Relaxed structures from a DFT study of an O vacancy near the interface of amorphous HfO2 on amorphous InGaZn4O7

They can include metastable forms and reference structures, such as a clean host or a free molecule. Learned potentials proposed many of the starting structures, and made any amorphous part.

A reaction's end (Ga11HHf40In11O156Zn44, charge +1), relaxed in r2SCAN:
263
Lattice="11 0 0 0 11 0 0 0 26.5684" pbc="T T T"
O 4.438 8.658 0.066
O 2.982 6.509 0.634
O 10.974 7.16 0.618
O 6.839 9.029 0.847
In 1.456 2.598 0.858
O 9.735 9.544 0.89
Zn 0.155 10.846 1.045
Zn 7.364 7.153 1.121
O 6.187 5.592 1.321
Zn 2.842 8.437 1.261
O 1.876 10.03 1.442
O 5.169 0.039 1.518
Zn 5.877 1.864 1.451
O 1.332 4.565 1.519
In 8.021 10.588 1.565
Zn 4.398 5.981 1.914
O 10.844 1.639 2.025
Zn 3.327 0.104 2.165
Zn 10.21 7.997 2.246
O 7.77 1.512 2.318
Zn 5.607 9.239 2.389
O 2.607 1.904 2.502
O 5.334 3.343 2.589
O 8.885 4.175 2.708
Zn 6.912 4.412 2.703
O 4.318 7.89 2.67
Ga 9.284 2.411 2.776
O 8.432 7.303 2.804
Zn 1.434 5.315 3.25
O 7.06 9.998 3.56
Zn 0.973 1.874 3.718
O 3.417 5.58 3.708
In 3.691 3.278 3.761
O 0.089 6.551 3.89
O 10.28 9.202 3.889
O 3.967 10.508 4.015
In 9.012 5.757 4.148
Ga 3.82 7.345 4.329
Zn 5.755 0.221 4.366
O 9.943 1.891 4.515
O 1.688 3.595 4.458
Zn 8.221 8.732 4.465
O 7.046 4.886 4.646
O 2.198 8.283 4.696
Zn 10.116 10.954 4.682
O 4.975 2.044 5.013
O 1.276 0.317 5.069
Ga 0.299 8.041 5.066
Ga 2.702 10.02 5.191
Zn 6.325 3.337 5.442
H 2.607 5.989 5.733
O 8.216 7.21 5.705
O 5.016 7.422 5.703
Zn 0.799 4.547 5.913
O 9.883 4.908 5.931
Zn 9.455 2.995 6.121
Zn 6.446 6.12 6.095
O 8.883 10.351 6.069
O 5.988 10.834 6.371
Ga 1.142 1.3 6.65
O 2.169 5.893 6.593
O 7.688 2.376 6.735
Zn 4.654 1.294 6.763
Zn 5.406 8.991 6.782
Ga 7.683 0.444 6.927
O 5.287 4.457 6.869
O 3.312 9.476 6.916
O 0.361 2.913 6.968
Zn 10.337 9.386 7.165
O 2.825 1.118 7.396
In 9.305 6.502 7.386
Zn 2.293 7.724 7.63
O 0.081 0.205 7.678
Zn 3.736 5.116 7.722
O 7.509 5.499 8
In 6.553 3.59 8.415
O 6.363 8.331 8.381
O 5.187 1.977 8.518
Ga 2.65 10.47 8.482
O 9.478 8.341 8.639
O 7.688 0.249 8.74
O 10.611 5.513 8.719
Zn 0.567 3.826 8.756
O 1.443 9.05 8.758
O 3.581 6.858 8.887
O 2.531 4.104 8.99
Zn 3.277 2.309 9.25
Ga 0.172 0.86 9.409
Zn 4.685 8.377 9.538
Zn 5.751 0.506 9.638
O 4.17 10.242 9.611
In 6.674 6.399 9.688
O 1.984 0.744 9.825
O 10.588 2.52 9.816
In 7.776 9.319 9.758
O 5.267 4.832 10.021
In 10.978 8.884 10.286
Zn 8.261 1.337 10.44
O 7.337 3.094 10.407
O 10.067 10.79 10.357
In 3.235 5.504 10.54
Ga 10.281 5.876 10.475
O 8.424 6.068 10.877
O 6.057 7.958 10.911
O 0.61 7.038 11.002
O 4.049 2.051 11.057
O 6.929 10.929 11.089
Zn 5.55 3.313 11.379
O 8.974 8.771 11.449
Zn 8.414 4.221 11.648
In 3.305 10.961 11.558
O 10.422 4.502 11.715
Zn 10.756 2.57 11.781
O 1.559 9.757 11.886
O 2.266 4.561 12.14
O 3.698 6.89 12.113
Zn 2.047 7.939 12.213
Zn 9.398 10.553 12.23
O 9.074 1.542 12.3
Zn 2.737 2.632 12.431
Zn 8.291 7.344 12.555
Ga 5.153 7.93 12.645
O 4.71 9.726 12.579
Zn 6.38 10.755 12.945
O 1.012 1.781 12.975
Zn 0.541 5.408 13.097
O 5.133 3.989 13.169
O 6.552 6.985 13.437
O 3.707 0.916 13.475
O 8.173 4.062 13.562
Zn 3.478 5.075 13.663
Zn 1.018 10.836 13.706
O 6.536 1.587 13.781
O 1.373 7.083 13.79
Ga 8.274 2.232 13.882
O 9.557 6.618 13.871
O 10.197 9.929 13.866
Zn 6.48 5.045 13.998
O 7.184 9.556 14.269
O 2.948 3.172 14.418
Zn 10.73 8.085 14.363
O 10.922 4.23 14.64
Zn 4.071 10.244 14.615
Hf 4.808 2.212 14.696
O 4.527 8.185 14.702
O 2.178 9.686 14.857
Hf 1.128 2.66 15.002
O 9.335 1.498 15.194
Hf 9.28 5.226 15.358
Hf 2.575 7.692 15.432
Hf 8.75 10.299 15.381
O 3.109 5.737 15.453
Hf 6.522 7.819 15.547
O 0.994 0.819 15.6
O 7.271 5.864 15.623
O 4.755 0.667 16.031
O 5.108 3.75 16.043
O 8.478 8.317 16.12
O 8.201 3.722 16.233
O 0.655 7.906 16.175
O 7.526 0.45 16.525
O 10.265 9.966 16.621
O 1.824 3.291 16.816
Hf 1.324 10.261 16.882
O 5.392 6.57 17.019
O 5.878 9.097 17.009
Hf 3.384 4.61 17.138
O 9.823 6.003 17.126
Hf 8.726 2.035 17.249
O 2.918 8.775 17.178
Hf 6.611 4.706 17.39
Hf 10.114 8.009 17.49
Hf 5.849 0.064 17.671
O 1.956 0.683 18.093
O 10.249 3.494 18.085
Hf 4.477 7.919 18.198
O 10.179 1.008 18.289
O 2.974 6.224 18.304
O 7.257 2.881 18.352
Hf 0.913 2.291 18.527
O 4.894 4.269 18.506
O 7.698 5.819 18.748
O 0.352 9.377 18.662
O 8.756 8.675 18.919
O 7.528 0.325 18.985
O 4.742 9.875 18.979
O 5.094 1.492 19.208
O 2.328 3.802 19.21
Hf 9.58 5.101 19.192
O 0.274 6.823 19.305
Hf 9.374 10.606 19.585
O 5.644 7.411 19.831
Hf 4.195 3.229 20.098
Hf 1.853 5.678 20.076
Hf 7.224 2.003 20.329
Hf 7.672 7.675 20.285
O 8.66 3.652 20.403
Hf 1.089 8.784 20.397
O 0.642 1.999 20.532
O 2.773 7.574 20.59
O 2.409 10.315 20.597
Hf 4.369 10.977 20.565
O 10.962 4.673 20.755
O 9.002 1.136 20.85
O 9.003 6.408 20.937
O 5.905 3.427 21.114
O 10.893 10.353 21.07
O 3.347 1.674 21.203
O 3.57 4.999 21.194
O 8.363 9.527 21.293
O 6.183 0.526 21.425
Hf 10.027 2.753 21.587
Hf 4.703 7.389 21.669
Hf 1.597 0.731 21.865
O 4.744 9.448 21.886
O 10.967 7.997 22.09
O 6.738 7.973 22.151
O 1.417 5.967 22.324
Hf 10.235 5.905 22.467
O 7.867 2.551 22.671
O 5.733 5.896 22.656
Hf 6.644 10.031 22.684
Hf 9.918 9.889 22.878
O 10.848 1.164 22.966
O 1.736 3.261 22.951
Hf 6.549 4.089 22.973
O 1.632 9.745 23.046
Hf 2.954 4.686 23.14
O 10.318 3.96 23.229
O 8.291 5.51 23.433
O 3.575 7.351 23.364
Hf 1.538 7.726 23.502
O 4.631 3.504 23.636
O 8.303 10.906 23.56
O 2.365 1.023 23.813
O 8.858 8.293 23.812
Hf 7.145 7.096 24.103
O 5.739 0.64 24.246
Hf 0.551 2.492 24.501
O 10.973 6.738 24.537
O 6.096 8.924 24.478
Hf 7.777 1.538 24.639
O 2.466 5.72 24.845
O 10.788 9.704 24.778
Hf 4.071 1.922 24.871
Zn 9.156 4.17 24.918
O 7.196 3.606 24.97
Hf 1.852 10.463 25.041
O 9.559 2.131 25.121
O 5.63 6.138 25.259
O 2.145 8.432 25.331
Hf 3.951 7.184 25.435
O 2.408 2.962 25.599
Hf 9.86 8.129 25.688
O 3.683 0.063 25.775
O 0.007 4.128 25.792
O 8.213 7.002 25.928
Hf 5.597 10.237 26.012
O 0.83 0.933 26.069
O 7.305 0.449 26.316
Zn 5.939 4.433 26.265
O 5.11 2.658 26.4
Hf 1.101 5.698 26.405

A reaction's end (Ga11HHf40In11O156Zn44, charge +1), relaxed in r2SCAN:
263
Lattice="11 0 0 0 11 0 0 0 26.5684" pbc="T T T"
O 4.397 8.636 0.127
O 10.947 7.147 0.616
O 2.948 6.499 0.652
In 1.436 2.588 0.838
O 6.776 8.983 0.923
O 9.704 9.518 0.913
Zn 0.121 10.833 1.03
Zn 7.348 7.141 1.145
O 6.167 5.596 1.345
Zn 5.871 1.836 1.446
Zn 2.815 8.41 1.362
O 1.846 10.019 1.422
O 5.152 0.016 1.518
O 1.262 4.544 1.509
In 7.971 10.541 1.585
O 10.835 1.609 2.019
Zn 4.398 6.055 1.952
Zn 3.297 0.112 2.125
O 7.749 1.463 2.332
Zn 10.245 8.006 2.256
O 2.601 1.918 2.473
Zn 5.504 9.198 2.465
O 5.378 3.289 2.619
O 8.858 4.117 2.597
Zn 6.886 4.42 2.721
Ga 9.268 2.355 2.753
O 4.193 7.872 2.829
O 8.443 7.28 2.89
Zn 1.474 5.265 3.242
O 3.443 5.49 3.643
O 7.005 9.982 3.568
Zn 0.964 1.904 3.701
In 3.701 3.258 3.756
O 0.117 6.567 3.78
O 10.242 9.202 3.924
In 9.15 5.632 3.99
O 3.945 10.607 3.993
Zn 5.752 0.265 4.358
Zn 8.244 8.752 4.382
O 9.926 1.929 4.508
O 1.687 3.587 4.466
Ga 3.612 7.178 4.507
O 2.107 8.356 4.646
O 7.167 4.956 4.664
Zn 10.139 10.981 4.717
O 5.021 2.095 5.025
O 1.249 0.359 5.063
Ga 0.283 7.996 5.073
Ga 2.68 10.058 5.137
Zn 6.394 3.373 5.435
O 4.964 7.414 5.724
Zn 0.976 4.724 5.945
O 9.935 5.028 5.876
O 7.958 7.533 6.005
Zn 9.519 3.074 6.117
Zn 6.355 6.093 6.096
O 8.9 10.385 6.095
O 2.243 6.093 6.445
O 6.004 10.868 6.362
Ga 1.161 1.395 6.623
O 7.741 2.429 6.726
H 7.608 8.12 6.711
Zn 5.3 9.043 6.737
Zn 4.664 1.324 6.752
Ga 7.694 0.497 6.923
O 0.399 3.028 6.92
O 5.312 4.483 6.857
O 3.304 9.543 6.859
Zn 10.349 9.468 7.224
O 2.832 1.178 7.381
In 9.406 6.499 7.398
Zn 3.656 5.224 7.489
Zn 2.202 7.653 7.616
O 0.085 0.305 7.653
O 7.578 5.512 7.985
O 6.421 8.382 8.288
In 6.561 3.627 8.42
Ga 2.653 10.483 8.43
O 5.223 1.999 8.501
O 9.482 8.352 8.635
O 7.709 0.279 8.736
Zn 0.652 3.856 8.741
O 10.667 5.521 8.74
O 1.393 9.08 8.654
O 2.605 4.134 8.913
O 3.604 6.901 8.878
Zn 3.312 2.336 9.215
Ga 0.206 0.9 9.402
Zn 4.719 8.389 9.46
Zn 5.761 0.521 9.616
O 4.185 10.248 9.558
In 6.736 6.42 9.663
O 2.015 0.736 9.801
O 10.667 2.57 9.814
In 7.784 9.348 9.76
O 5.349 4.851 10.029
In 0.009 8.915 10.284
O 10.096 10.822 10.337
Zn 8.268 1.348 10.436
O 7.374 3.107 10.404
In 3.309 5.502 10.472
Ga 10.323 5.888 10.49
O 6.099 7.999 10.845
O 8.465 6.09 10.875
O 4.074 2.063 11.03
O 0.634 7.072 10.988
O 6.931 10.95 11.08
Zn 5.584 3.315 11.376
O 8.998 8.805 11.441
In 3.33 10.966 11.522
Zn 8.441 4.239 11.64
O 10.45 4.522 11.733
Zn 10.784 2.59 11.776
O 1.591 9.748 11.854
O 2.31 4.571 12.087
O 3.747 6.876 12.091
Zn 2.094 7.927 12.181
Zn 9.435 10.58 12.222
O 9.099 1.56 12.286
Zn 2.758 2.641 12.407
Zn 8.331 7.37 12.548
O 4.73 9.725 12.548
Ga 5.189 7.939 12.594
Zn 6.392 10.764 12.938
O 1.034 1.785 12.966
Zn 0.592 5.406 13.098
O 5.159 3.991 13.163
O 3.731 0.916 13.45
O 6.579 7.004 13.401
O 8.195 4.074 13.554
Zn 3.505 5.092 13.626
Zn 1.045 10.847 13.697
O 6.554 1.596 13.772
O 1.405 7.09 13.766
Ga 8.29 2.244 13.866
O 9.575 6.639 13.872
O 10.222 9.941 13.857
Zn 6.501 5.065 13.973
Zn 10.766 8.097 14.347
O 7.197 9.567 14.263
O 2.963 3.179 14.393
O 10.943 4.24 14.638
Zn 4.088 10.248 14.595
Hf 4.821 2.218 14.684
O 4.548 8.197 14.691
O 2.192 9.691 14.844
Hf 1.151 2.668 14.997
O 9.342 1.503 15.181
Hf 9.293 5.239 15.346
O 3.124 5.738 15.434
Hf 2.598 7.695 15.415
Hf 8.767 10.303 15.375
Hf 6.531 7.83 15.533
O 1.012 0.828 15.597
O 7.276 5.875 15.604
O 4.774 0.667 16.014
O 5.111 3.748 16.037
O 8.487 8.328 16.118
O 8.21 3.735 16.222
O 0.673 7.897 16.16
O 7.551 0.44 16.539
O 10.289 9.965 16.608
O 1.843 3.295 16.812
Hf 1.342 10.259 16.874
O 5.391 6.561 17.01
O 5.892 9.089 17.012
Hf 3.394 4.622 17.13
O 9.828 6.006 17.12
Hf 8.741 2.048 17.229
O 2.935 8.771 17.163
Hf 6.612 4.699 17.375
Hf 10.129 8.009 17.48
Hf 5.855 0.058 17.668
O 1.956 0.684 18.093
O 10.254 3.494 18.074
Hf 4.486 7.912 18.194
O 10.166 1.004 18.292
O 7.253 2.85 18.33
O 2.98 6.224 18.315
Hf 0.913 2.289 18.527
O 4.895 4.26 18.502
O 0.378 9.363 18.645
O 7.694 5.796 18.732
O 8.777 8.657 18.928
O 7.499 0.282 19.009
O 4.731 9.873 18.969
O 5.094 1.486 19.212
O 2.318 3.797 19.22
Hf 9.572 5.098 19.187
O 0.268 6.812 19.308
Hf 9.359 10.601 19.584
O 5.643 7.412 19.84
Hf 4.189 3.224 20.096
Hf 1.842 5.668 20.087
Hf 7.207 1.986 20.319
Hf 7.669 7.687 20.305
O 8.648 3.632 20.387
Hf 1.075 8.774 20.396
O 0.626 1.987 20.526
O 2.751 7.56 20.619
O 2.397 10.303 20.602
Hf 4.359 10.967 20.562
O 10.944 4.664 20.756
O 8.981 1.122 20.853
O 8.977 6.391 20.942
O 5.899 3.415 21.115
O 10.874 10.336 21.065
O 3.335 1.665 21.192
O 3.566 4.991 21.205
O 8.348 9.513 21.299
O 6.165 0.517 21.437
Hf 10.008 2.74 21.582
Hf 4.692 7.371 21.679
Hf 1.584 0.723 21.862
O 4.725 9.435 21.888
O 10.948 7.975 22.088
O 6.719 7.969 22.173
O 1.402 5.94 22.332
Hf 10.217 5.891 22.472
O 7.861 2.539 22.682
O 5.731 5.882 22.672
Hf 6.61 10.028 22.709
O 1.723 3.236 22.94
Hf 9.905 9.873 22.88
O 10.833 1.149 22.963
Hf 6.536 4.067 22.98
O 1.587 9.73 23.046
Hf 2.939 4.663 23.149
O 10.302 3.942 23.225
O 3.568 7.332 23.373
O 8.28 5.495 23.456
Hf 1.532 7.707 23.491
O 4.619 3.48 23.635
O 8.287 10.89 23.564
O 2.362 0.996 23.808
O 8.84 8.276 23.819
Hf 7.119 7.08 24.117
O 5.723 0.61 24.252
Hf 0.532 2.479 24.492
O 10.962 6.73 24.536
O 6.057 8.897 24.508
Hf 7.761 1.515 24.651
O 10.758 9.707 24.796
Hf 4.058 1.899 24.871
Zn 9.136 4.15 24.917
O 2.456 5.703 24.854
O 7.173 3.585 24.983
Hf 1.828 10.445 25.042
O 9.541 2.112 25.127
O 5.604 6.127 25.281
O 2.131 8.42 25.317
Hf 3.922 7.179 25.461
O 2.395 2.947 25.579
Hf 9.843 8.117 25.686
O 3.662 0.043 25.783
O 10.993 4.116 25.773
O 8.188 7.006 25.951
Hf 5.561 10.206 26.047
O 0.812 0.927 26.062
O 7.287 0.4 26.32
Zn 5.909 4.423 26.278
O 5.089 2.641 26.407
Hf 1.079 5.689 26.403

A reaction's end (Ga11HHf40In11O156Zn44, charge +1), relaxed in r2SCAN:
263
Lattice="11 0 0 0 11 0 0 0 26.5684" pbc="T T T"
O 4.4 8.641 0.13
O 2.954 6.506 0.646
O 10.957 7.15 0.595
In 1.433 2.584 0.851
O 6.787 8.999 0.888
O 9.713 9.524 0.874
Zn 0.139 10.825 1.039
Zn 7.343 7.136 1.111
O 6.16 5.588 1.318
Zn 5.881 1.834 1.443
Zn 2.821 8.408 1.362
O 5.152 0.017 1.521
O 1.285 4.547 1.522
O 1.848 10.007 1.478
In 7.991 10.546 1.573
Zn 4.394 6.026 1.941
O 10.835 1.618 2.016
Zn 3.306 0.105 2.147
Zn 10.221 7.974 2.232
O 7.77 1.472 2.321
Zn 5.524 9.189 2.434
O 2.597 1.904 2.483
O 5.365 3.299 2.587
O 8.875 4.162 2.682
Zn 6.903 4.412 2.694
Ga 9.274 2.397 2.753
O 8.429 7.274 2.787
O 4.223 7.859 2.819
Zn 1.425 5.27 3.272
O 3.426 5.489 3.634
O 7.02 9.966 3.559
Zn 0.964 1.89 3.717
In 3.696 3.265 3.736
O 0.084 6.578 3.819
O 10.233 9.207 3.873
O 3.965 10.567 4.007
In 9.041 5.73 4.129
Zn 5.765 0.237 4.357
Zn 8.183 8.658 4.36
O 9.935 1.902 4.494
O 1.689 3.575 4.47
Ga 3.662 7.165 4.485
O 7.069 4.913 4.634
Zn 10.095 10.969 4.624
O 2.141 8.319 4.705
O 5.014 2.064 4.995
Ga 0.275 8.033 5.042
O 1.264 0.314 5.057
Ga 2.703 10.032 5.15
Zn 6.35 3.366 5.43
O 8.228 7.225 5.704
O 4.984 7.401 5.746
O 9.969 4.926 5.902
Zn 0.954 4.663 5.956
O 8.856 10.467 6.049
Zn 9.51 3.024 6.096
Zn 6.453 6.137 6.089
O 5.987 10.855 6.381
O 2.236 6.027 6.464
Ga 1.154 1.28 6.639
Zn 4.688 1.358 6.741
O 7.715 2.432 6.737
Zn 5.448 8.992 6.746
Ga 7.658 0.521 6.939
O 0.382 2.895 6.944
O 5.3 4.456 6.863
O 3.306 9.503 6.907
Zn 10.045 9.286 7.008
O 2.862 1.172 7.368
In 9.341 6.46 7.36
Zn 3.638 5.144 7.467
Zn 2.395 7.664 7.494
O 0.211 0.069 7.704
O 7.526 5.519 7.984
H 0.9 9.59 8.157
In 6.549 3.63 8.416
O 6.398 8.355 8.368
Ga 2.836 10.56 8.448
O 5.221 1.985 8.517
O 7.73 0.277 8.748
Zn 0.61 3.819 8.714
O 10.603 5.473 8.715
O 9.493 8.353 8.658
O 1.494 9.066 8.75
O 2.569 4.122 8.921
O 3.595 6.931 8.912
Zn 3.333 2.367 9.246
Ga 0.238 0.843 9.41
Zn 4.729 8.383 9.534
O 4.255 10.261 9.621
Zn 5.803 0.568 9.684
In 6.711 6.42 9.677
O 2.058 0.729 9.803
O 10.648 2.502 9.796
In 7.771 9.338 9.766
O 5.323 4.847 10.036
Zn 8.317 1.369 10.416
O 7.369 3.106 10.398
In 10.932 8.878 10.385
O 10.12 10.807 10.38
In 3.282 5.509 10.465
Ga 10.304 5.855 10.464
O 8.454 6.081 10.877
O 6.107 7.98 10.91
O 4.091 2.059 11.05
O 0.628 7.034 10.972
O 6.984 10.952 11.11
Zn 5.589 3.334 11.387
O 8.974 8.794 11.467
In 3.32 10.966 11.562
Zn 8.429 4.232 11.651
O 10.441 4.495 11.713
Zn 10.787 2.57 11.768
O 1.583 9.722 11.844
O 2.296 4.569 12.08
O 3.744 6.861 12.113
Zn 2.098 7.912 12.188
Zn 9.361 10.593 12.245
O 9.094 1.575 12.295
Zn 2.762 2.65 12.411
Zn 8.302 7.343 12.558
Ga 5.177 7.934 12.642
O 4.729 9.727 12.561
O 1.043 1.771 12.954
Zn 6.385 10.767 12.955
Zn 0.569 5.401 13.087
O 5.152 3.991 13.171
O 6.568 6.988 13.44
O 3.725 0.914 13.468
O 8.184 4.076 13.562
Zn 3.499 5.105 13.615
Zn 1.02 10.842 13.706
O 6.549 1.599 13.782
O 1.388 7.083 13.763
Ga 8.286 2.248 13.883
O 9.571 6.624 13.869
O 10.206 9.935 13.851
Zn 6.489 5.051 14.007
O 7.197 9.561 14.266
O 2.96 3.184 14.39
Zn 10.749 8.09 14.353
O 10.934 4.23 14.628
Zn 4.079 10.248 14.619
Hf 4.817 2.223 14.69
O 4.54 8.197 14.693
O 2.18 9.684 14.837
Hf 1.149 2.667 14.993
O 9.341 1.494 15.187
Hf 9.29 5.229 15.354
O 3.121 5.739 15.428
Hf 2.584 7.691 15.419
Hf 8.762 10.298 15.382
O 1.01 0.826 15.591
O 7.282 5.869 15.627
Hf 6.53 7.822 15.55
O 4.765 0.671 16.023
O 5.111 3.754 16.036
O 8.485 8.321 16.123
O 8.206 3.721 16.219
O 0.665 7.881 16.159
O 7.54 0.44 16.534
O 10.291 9.956 16.603
O 1.835 3.298 16.804
Hf 1.34 10.265 16.879
O 5.386 6.568 17.01
O 5.884 9.095 17.012
Hf 3.389 4.626 17.126
O 9.825 6 17.124
Hf 8.732 2.04 17.239
O 2.929 8.781 17.159
Hf 6.612 4.699 17.386
Hf 10.132 8.003 17.489
Hf 5.85 0.064 17.671
O 1.957 0.694 18.086
O 10.246 3.493 18.079
Hf 4.477 7.917 18.196
O 10.172 1.001 18.285
O 7.252 2.865 18.339
O 2.971 6.232 18.299
Hf 0.91 2.297 18.524
O 4.889 4.268 18.499
O 0.376 9.367 18.646
O 7.691 5.805 18.736
O 8.771 8.667 18.922
O 7.508 0.306 18.999
O 4.729 9.878 18.97
O 5.091 1.493 19.208
O 2.316 3.806 19.208
Hf 9.569 5.102 19.191
O 0.262 6.818 19.298
Hf 9.36 10.606 19.583
O 5.642 7.419 19.833
Hf 4.185 3.233 20.095
Hf 1.839 5.675 20.081
Hf 7.209 1.996 20.328
Hf 7.667 7.694 20.301
O 8.648 3.643 20.394
Hf 1.081 8.784 20.396
O 0.629 1.999 20.524
O 2.759 7.572 20.592
O 2.396 10.318 20.581
Hf 4.356 10.977 20.559
O 8.987 1.131 20.85
O 10.948 4.671 20.752
O 8.981 6.404 20.939
O 5.894 3.424 21.112
O 10.878 10.349 21.061
O 3.333 1.674 21.191
O 3.563 5.001 21.191
O 8.348 9.523 21.29
O 6.165 0.523 21.43
Hf 10.013 2.749 21.583
Hf 4.69 7.385 21.671
Hf 1.583 0.727 21.856
O 4.714 9.447 21.888
O 10.948 7.991 22.081
O 6.713 7.986 22.164
O 1.403 5.96 22.318
Hf 10.218 5.901 22.473
O 7.852 2.543 22.672
O 5.73 5.891 22.651
Hf 6.597 10.042 22.716
Hf 9.889 9.879 22.865
O 10.837 1.161 22.958
O 1.731 3.267 22.959
Hf 6.539 4.08 22.976
O 1.626 9.736 23.023
Hf 2.951 4.693 23.145
O 10.302 3.953 23.223
O 8.275 5.501 23.44
O 3.56 7.318 23.361
Hf 1.525 7.72 23.49
O 4.621 3.495 23.635
O 8.281 10.899 23.561
O 2.356 1.015 23.799
O 8.831 8.288 23.806
Hf 7.115 7.086 24.103
O 5.722 0.608 24.239
Hf 0.54 2.486 24.495
O 10.955 6.731 24.517
O 6.042 8.898 24.503
Hf 7.758 1.526 24.651
O 10.777 9.688 24.756
Hf 4.056 1.909 24.866
Zn 9.14 4.158 24.916
O 2.454 5.709 24.858
O 7.181 3.596 24.975
Hf 1.834 10.454 25.021
O 9.543 2.116 25.116
O 5.6 6.128 25.259
O 2.142 8.433 25.309
Hf 3.923 7.189 25.456
O 2.397 2.943 25.599
Hf 9.842 8.12 25.674
O 3.66 0.048 25.774
O 10.994 4.115 25.78
O 8.191 7 25.922
Hf 5.562 10.214 26.044
O 0.814 0.914 26.058
O 7.282 0.418 26.317
Zn 5.909 4.422 26.267
O 5.106 2.631 26.39
Hf 1.088 5.681 26.415
